Relaxed structures from a DFT study of these cases:
- solid Co(tBu-dad)2; molecular crystal, 4 formula units per primitive cell
- gaseous Co(tBu-dad)2; 4 formula units per primitive cell

They can include metastable forms, forms that only their symmetry keeps from distorting, and reference structures, such as a clean host or a free molecule. Many lattices were held, and may come from another functional.

The crystal (CoC20H40N4, net moment 4 μB), relaxed in rev-vdW-DF2 with the lattice free:
{"group": "P2_12_12_1", "cell": {"a": 9.144, "b": 13.395, "c": 17.865}, "sites": [["C", "4a", 0.0131, 0.9995, 0.4766], ["C", "4a", 0.0324, 0.4999, 0.5093], ["C", "4a", 0.0516, 0.2499, 0.6228], ["C", "4a", 0.0516, 0.5003, 0.3016], ["C", "4a", 0.0524, 0.7505, 0.6227], ["C", "4a", 0.087, 0, 0.9418], ["C", "4a", 0.1186, 0.0525, 0.693], ["C", "4a", 0.1188, 0.948, 0.6929], ["C", "4a", 0.1194, 0.5002, 0.3799], ["C", "4a", 0.1459, 0.0935, 0.3766], ["C", "4a", 0.1461, 0.9055, 0.3766], ["C", "4a", 0.1479, 0.9995, 0.426], ["C", "4a", 0.1969, 0.2353, 0.0679], ["C", "4a", 0.1977, 0.764, 0.068], ["C", "4a", 0.2059, 0.2072, 0.6347], ["C", "4a", 0.2066, 0.7935, 0.6345], ["C", "4a", 0.2137, 0.406, 0.3891], ["C", "4a", 0.214, 0.5942, 0.3892], ["C", "4a", 0.226, 0.2499, 0.2064], ["C", "4a", 0.2267, 0.7493, 0.2065], ["Co", "4a", 0.2041, 0.9993, 0.0797], ["H", "4a", 0.0017, 0.2193, 0.5716], ["H", "4a", 0.0025, 0.781, 0.5714], ["H", "4a", 0.012, 0.0659, 0.513], ["H", "4a", 0.0122, 0.9332, 0.5131], ["H", "4a", 0.0175, 0.0666, 0.2067], ["H", "4a", 0.0176, 0.9339, 0.2068], ["H", "4a", 0.0201, 0.268, 0.8299], ["H", "4a", 0.0208, 0.7323, 0.8297], ["H", "4a", 0.0443, 0.0963, 0.3434], ["H", "4a", 0.0449, 0.9028, 0.3431], ["H", "4a", 0.0563, 0.3317, 0.6166], ["H", "4a", 0.0563, 0.0957, 0.7341], ["H", "4a", 0.0567, 0.9046, 0.734], ["H", "4a", 0.0574, 0.6687, 0.6165], ["H", "4a", 0.0737, 0.9996, 0.8809], ["H", "4a", 0.0863, 0.2038, 0.0739], ["H", "4a", 0.087, 0.7954, 0.074], ["H", "4a", 0.0871, 0.4993, 0.0579], ["H", "4a", 0.114, 0.2215, 0.2147], ["H", "4a", 0.1147, 0.7778, 0.2148], ["H", "4a", 0.1387, 0.5002, 0.2588], ["H", "4a", 0.1455, 0.4994, 0.5294], ["H", "4a", 0.1473, 0.3384, 0.3798], ["H", "4a", 0.148, 0.6619, 0.3797], ["H", "4a", 0.1511, 0.8377, 0.4114], ["H", "4a", 0.1514, 0.1613, 0.4114], ["H", "4a", 0.1882, 0.3172, 0.0642], ["H", "4a", 0.1891, 0.6821, 0.0642], ["H", "4a", 0.1955, 0.4067, 0.8484], ["H", "4a", 0.1962, 0.5933, 0.8482], ["H", "4a", 0.2085, 0.2315, 0.7564], ["H", "4a", 0.2092, 0.7692, 0.7562], ["H", "4a", 0.2205, 0.3321, 0.2025], ["H", "4a", 0.2212, 0.6672, 0.2026], ["H", "4a", 0.2378, 0.5985, 0.9453], ["H", "4a", 0.238, 0.4012, 0.9455], ["H", "4a", 0.2384, 0.0941, 0.3371], ["H", "4a", 0.239, 0.9049, 0.3374], ["H", "4a", 0.2432, 0.2069, 0.0151], ["H", "4a", 0.244, 0.7925, 0.0152], ["N", "4a", 0.0006, 0.0002, 0.0642], ["N", "4a", 0.1998, 0.0965, 0.6393], ["N", "4a", 0.2001, 0.9042, 0.6392], ["N", "4a", 0.2198, 0.0004, 0.9742]]}

A free molecule (20 C, 1 Co, 40 H and 4 N atoms, net moment 1 μB), relaxed in rev-vdW-DF2:
65
pbc="F F F"
H 1.374 1.93 -2.888
H 2.017 3.091 -0.71
H -0.692 -3.114 1.944
H -2.815 -1.707 1.813
H 0.069 -2.317 -2.092
H -1.043 -2.204 -3.488
H -1.498 -1.505 -1.902
H 1.641 0.294 -4.305
H 0.878 -1.24 -4.782
H 1.96 -1.185 -3.363
H -1.946 0.681 -3.153
H -1.386 -0.029 -4.692
H -0.642 1.472 -4.077
H 0.845 0.308 2.757
H 0.923 1.754 3.809
H -0.457 1.515 2.696
H 3.469 2.526 1.162
H 3.192 2.408 2.921
H 3.187 0.934 1.912
H -0.085 3.753 1.568
H 1.183 4.032 2.794
H 1.554 4.246 1.068
H 3.612 -2.25 -0.063
H 2.29 -1.773 -1.168
H 2.762 -0.687 0.155
H 0.753 -4.444 0.996
H 2.379 -4.408 0.279
H 0.968 -3.892 -0.684
H 1.467 -2.902 2.936
H 3.126 -2.989 2.286
H 2.363 -1.403 2.578
H -2.028 1.743 -1.122
H -1.845 2.477 0.485
H -3.418 2.573 -0.36
H -3.55 -0.304 -1.41
H -4.889 0.535 -0.576
H -4.32 -1.051 0.014
H -2.876 1.381 2.524
H -4.451 1.636 1.724
H -4.016 0.024 2.335
C 1.095 1.521 -1.913
C 1.442 2.161 -0.721
C -0.722 -2.167 1.398
C -1.885 -1.394 1.333
N 0.394 0.38 -1.788
N 1.021 1.562 0.409
N 0.352 -1.673 0.757
N -1.782 -0.242 0.644
C -0.664 -1.674 -2.6
C 1.188 -0.631 -3.918
C -1.061 0.498 -3.781
C 0.63 1.386 2.813
C 2.901 1.996 1.941
C 0.988 3.634 1.786
C 2.635 -1.744 -0.124
C 1.414 -3.881 0.322
C 2.177 -2.433 2.238
C -2.543 1.933 -0.168
C -3.997 -0.095 -0.426
C -3.618 0.927 1.85
C -0.025 -0.345 -3.015
C 1.386 2.149 1.722
C 1.627 -2.433 0.8
C -2.981 0.618 0.484
Co -0.024 0.041 0.033

A free molecule (20 C, 1 Co, 40 H and 4 N atoms, net moment 1 μB), relaxed in rev-vdW-DF2:
65
pbc="F F F"
H -0.191 3.302 1.762
H -1.708 3.323 -0.286
H -0.018 -3.747 -0.031
H 1.916 -2.878 -1.445
H 0.952 -0.917 2.834
H 2.532 -0.326 3.43
H 2.259 -0.582 1.679
H 0.285 2.664 3.783
H 1.26 1.457 4.651
H -0.309 0.99 3.939
H 3.047 1.833 1.33
H 3.221 2.071 3.091
H 2.197 3.177 2.135
H -2.386 -0.181 -3.543
H -0.67 -0.07 -3.054
H -1.826 -0.929 -2.016
H -3.728 2.166 -0.945
H -4.151 1.175 -2.368
H -3.683 0.387 -0.835
H -0.682 2.467 -3.168
H -2.34 2.311 -3.812
H -2.02 3.389 -2.435
H -0.968 -4.123 1.886
H -0.52 -2.763 2.948
H -2.179 -3.421 2.982
H -3.157 -2.067 -0.42
H -3.705 -3.104 0.925
H -2.432 -3.678 -0.186
H -1.611 -0.491 2.635
H -2.606 -0.159 1.202
H -3.247 -1.202 2.509
H 2.173 1.671 -0.865
H 1.328 1.477 -2.415
H 3.101 1.71 -2.396
H 3.793 -0.153 -0.074
H 4.635 -0.141 -1.649
H 3.962 -1.664 -1.004
H 1.511 -0.695 -3.718
H 3.259 -0.347 -3.822
H 2.702 -1.93 -3.235
C -0.285 2.432 1.106
C -1.113 2.446 -0.019
C 0.171 -2.677 -0.154
C 1.227 -2.201 -0.933
N 0.387 1.288 1.33
N -1.132 1.316 -0.75
N -0.599 -1.741 0.432
N 1.345 -0.862 -1.012
C 1.794 -0.242 2.617
C 0.591 1.607 3.79
C 2.516 2.129 2.247
C -1.706 -0.064 -2.685
C -3.482 1.245 -1.495
C -1.746 2.427 -2.891
C -1.327 -3.181 2.327
C -2.827 -2.794 0.337
C -2.343 -0.931 1.942
C 2.255 1.237 -1.873
C 3.793 -0.58 -1.089
C 2.483 -0.852 -3.226
C 1.309 1.205 2.49
C -2.01 1.242 -1.945
C -1.76 -2.168 1.253
C 2.461 -0.279 -1.798
Co 0 0 0
